Relaxed structures: P-3m1 Nd2O2S(01-11) on F-43m ZnSe(110)

3 cells of Nd2O2S(01-11) on 4 of ZnSe(110), with [11-2-3] along [1-10]; the film is strained by +4.4% and −4.6% in the plane and +0.4% along its normal. The learned potential PET-MAD placed the film on the substrate, for up to three pairs of terminations. DFT then relaxed up to 6 Å on each side of the interface, with the rest of the substrate held and the rest of the film rigid, and the same atoms of each slab alone.

The interface (36 Nd, 36 O, 18 S, 40 Se and 40 Zn atoms), relaxed in r2SCAN+rVV10:
170
Lattice="-7.9828 0 0 -3.9914 -11.2894 0 0 0 51.2" pbc="T T F"
Se -7.986 -6.933 6.733
Se -3.995 -6.933 6.733
Se -7.986 -1.288 6.733
Se -3.995 -1.288 6.733
Zn -9.983 -8.054 7.365
Zn -5.992 -8.054 7.365
Zn -5.992 -2.409 7.365
Zn -2 -2.409 7.365
Zn -7.982 -5.657 8.802
Zn -3.991 -5.657 8.802
Zn -7.982 -0.012 8.802
Zn -3.991 -0.012 8.802
Se -9.979 -9.882 8.903
Se -5.988 -9.882 8.903
Se -5.988 -4.237 8.903
Se -1.996 -4.237 8.903
Zn -9.977 -8.457 10.901
Zn -5.986 -8.457 10.901
Se -7.982 -7.038 10.858
Se -3.991 -7.038 10.858
Zn -5.986 -2.812 10.901
Zn -1.994 -2.812 10.901
Se -7.982 -1.393 10.858
Se -3.991 -1.393 10.858
Se -9.979 -9.878 12.871
Se -5.987 -9.878 12.871
Zn -7.983 -5.645 12.871
Zn -3.991 -5.645 12.871
Se -5.987 -4.234 12.871
Se -1.996 -4.234 12.871
Zn -3.991 0 12.871
Zn 0 0 12.871
Zn -9.979 -8.467 14.867
Zn -5.987 -8.467 14.867
Se -7.983 -7.056 14.867
Se -3.991 -7.056 14.867
Zn -5.987 -2.822 14.867
Zn -1.996 -2.822 14.867
Se -7.983 -1.411 14.867
Se -3.991 -1.411 14.867
Se -9.979 -9.878 16.863
Se -5.987 -9.878 16.863
Zn -7.983 -5.645 16.863
Zn -3.991 -5.645 16.863
Se -5.987 -4.234 16.863
Se -1.996 -4.234 16.863
Zn -3.991 0 16.863
Zn 0 0 16.863
Zn -9.979 -8.467 18.858
Zn -5.987 -8.467 18.858
Se -7.983 -7.056 18.858
Se -3.991 -7.056 18.858
Zn -5.987 -2.822 18.858
Zn -1.996 -2.822 18.858
Se -7.983 -1.411 18.858
Se -3.991 -1.411 18.858
Se -5.96 -9.901 20.821
Zn -8.018 -5.61 20.801
Zn -4.01 -5.632 20.824
Se -2.023 -4.204 20.85
Se -9.952 -9.886 20.865
Se -6.008 -4.21 20.89
Zn -7.947 -0.028 20.91
Zn -3.973 -0.02 20.9
Zn -6.035 -8.445 22.772
Se -8.03 -7.062 22.775
Se -3.966 -7.109 22.796
Zn -1.946 -2.751 22.829
Zn -9.995 -8.595 22.948
Zn -5.958 -2.755 22.898
Se -3.974 -1.386 22.938
Se -7.963 -1.349 22.978
Zn -7.773 -5.202 24.216
Zn -3.755 -5.248 24.244
Se -6.257 -9.77 24.723
Se -5.747 -4.176 24.945
Se -1.782 -4.088 24.868
Zn -4.269 -11.079 24.976
Se -10.139 -9.878 24.979
Zn -4.149 -0.004 25.018
O -0.56 -0.133 26.918
S -3.958 -0.85 27.274
O -5.971 -7.52 27.353
O -7.435 -3.815 27.444
Nd -6.298 -9.69 27.745
Nd -1.013 -2.262 27.78
Nd -7.638 -6.004 27.927
S -9.174 -8.336 28.046
Nd -10.621 -10.737 28.069
S -2.643 -4.598 28.065
Nd -5.389 -3.238 28.178
Nd -3.999 -6.991 28.305
O -4.295 -9.293 28.9
O -6.949 -1.58 28.918
O -5.638 -5.403 29.024
O -6.845 -9.835 30.084
O -1.559 -2.197 30.074
O -8.186 -6.006 30.201
Nd -8.505 -8.217 30.876
Nd -1.876 -4.416 30.874
Nd -3.2 -0.66 30.92
S -9.987 -10.604 31.033
S -4.707 -3.03 31.032
S -3.37 -6.842 31.085
Nd -4.822 -9.273 31.201
Nd -7.49 -1.698 31.189
Nd -6.165 -5.47 31.265
O -6.466 -7.714 31.959
O -7.824 -3.877 31.964
O -1.172 -0.161 31.975
O -9.023 -8.204 33.211
O -2.37 -4.441 33.211
O -3.701 -0.678 33.211
Nd -9.389 -10.365 33.972
Nd -2.736 -6.602 33.972
Nd -4.067 -2.839 33.972
S -4.173 -9.062 34.125
S -5.504 -5.299 34.125
S -6.834 -1.536 34.125
Nd -6.939 -7.755 34.276
Nd -8.269 -3.992 34.276
Nd -1.617 -0.229 34.276
O -7.307 -9.914 35.04
O -8.637 -6.151 35.04
O -1.985 -2.388 35.04
O -9.837 -10.466 36.283
O -3.185 -6.703 36.283
O -4.515 -2.94 36.283
Nd -3.551 -8.864 37.044
Nd -4.881 -5.101 37.044
Nd -6.212 -1.337 37.044
S -6.318 -7.561 37.197
S -7.649 -3.798 37.197
S -0.996 -0.035 37.197
Nd -7.753 -10.017 37.348
Nd -9.084 -6.254 37.348
Nd -2.431 -2.491 37.348
O -9.451 -8.413 38.112
O -2.799 -4.65 38.112
O -4.13 -0.887 38.112
O -3.977 -8.925 39.417
O -5.308 -5.162 39.417
O -6.638 -1.399 39.417
Nd -4.34 -11.13 40.161
Nd -5.67 -7.367 40.161
Nd -7.001 -3.604 40.161
S -7.139 -9.794 40.33
S -8.47 -6.031 40.33
S -1.818 -2.268 40.33
Nd -9.932 -8.441 40.541
Nd -3.28 -4.678 40.541
Nd -4.61 -0.915 40.541
O -10.288 -10.619 41.335
O -3.636 -6.856 41.335
O -4.966 -3.093 41.335
O -4.852 -11.193 42.458
O -6.182 -7.43 42.458
O -7.513 -3.667 42.458
Nd -6.498 -9.629 43.236
Nd -7.828 -5.866 43.236
Nd -1.176 -2.103 43.236
Nd -10.838 -10.651 43.695
S -9.259 -8.258 43.679
Nd -4.186 -6.888 43.695
S -2.607 -4.495 43.679
Nd -5.516 -3.125 43.695
S -3.938 -0.732 43.679
O -4.554 -9.081 44.274
O -5.885 -5.317 44.274
O -7.215 -1.554 44.274

The strained slab of P-3m1 Nd2O2S(01-11) alone (36 Nd, 36 O and 18 S atoms), relaxed in r2SCAN+rVV10:
90
Lattice="-7.9828 0 0 -3.9914 -11.2894 0 0 0 30.24" pbc="T T F"
O -5.927 -7.53 6.683
O -7.258 -3.767 6.683
O -0.605 -0.004 6.683
Nd -6.248 -9.721 7.28
S -9.204 -8.331 7.309
Nd -7.578 -5.958 7.28
S -2.552 -4.567 7.309
Nd -0.926 -2.195 7.28
S -3.882 -0.804 7.309
Nd -10.632 -10.726 7.707
Nd -3.98 -6.963 7.707
Nd -5.31 -3.2 7.707
O -4.276 -9.168 8.451
O -5.606 -5.404 8.451
O -6.937 -1.641 8.451
O -6.836 -9.755 9.566
O -8.166 -5.992 9.566
O -1.514 -2.229 9.566
Nd -8.509 -8.177 10.313
Nd -1.856 -4.414 10.313
Nd -3.187 -0.65 10.313
S -9.999 -10.572 10.528
S -3.347 -6.808 10.528
S -4.677 -3.045 10.528
Nd -4.824 -9.225 10.701
Nd -6.155 -5.462 10.702
Nd -7.485 -1.699 10.702
O -6.485 -7.666 11.422
O -7.815 -3.903 11.422
O -1.163 -0.14 11.422
O -9.011 -8.186 12.67
O -2.359 -4.423 12.67
O -3.689 -0.66 12.67
Nd -9.377 -10.347 13.431
Nd -2.725 -6.584 13.431
Nd -4.055 -2.821 13.431
S -4.162 -9.044 13.584
S -5.492 -5.281 13.584
S -6.823 -1.518 13.584
Nd -6.927 -7.738 13.735
Nd -8.258 -3.974 13.735
Nd -1.605 -0.211 13.735
O -7.295 -9.896 14.499
O -8.626 -6.133 14.499
O -1.973 -2.37 14.499
O -9.825 -10.448 15.743
O -3.173 -6.685 15.743
O -4.504 -2.922 15.743
Nd -3.539 -8.846 16.503
Nd -4.869 -5.083 16.503
Nd -6.2 -1.32 16.503
S -6.306 -7.543 16.656
S -7.637 -3.78 16.656
S -0.985 -0.017 16.656
Nd -7.742 -9.999 16.807
Nd -9.072 -6.236 16.807
Nd -2.42 -2.473 16.807
O -9.44 -8.395 17.571
O -2.787 -4.632 17.571
O -4.118 -0.869 17.571
O -3.966 -8.907 18.876
O -5.296 -5.144 18.876
O -6.626 -1.381 18.876
Nd -4.328 -11.112 19.62
Nd -5.658 -7.349 19.62
Nd -6.989 -3.586 19.62
S -7.128 -9.776 19.789
S -8.458 -6.013 19.789
S -1.806 -2.25 19.789
Nd -9.921 -8.423 20.001
Nd -3.268 -4.66 20.001
Nd -4.599 -0.897 20.001
O -10.276 -10.601 20.794
O -3.624 -6.838 20.794
O -4.954 -3.075 20.794
O -4.84 -11.175 21.917
O -6.171 -7.412 21.917
O -7.501 -3.649 21.917
Nd -6.486 -9.611 22.695
Nd -7.816 -5.848 22.695
Nd -1.164 -2.085 22.695
S -9.248 -8.241 23.138
S -2.595 -4.478 23.138
S -3.926 -0.714 23.138
Nd -10.826 -10.633 23.154
Nd -4.174 -6.87 23.154
Nd -5.504 -3.107 23.154
O -4.543 -9.063 23.733
O -5.873 -5.3 23.733
O -7.204 -1.536 23.733
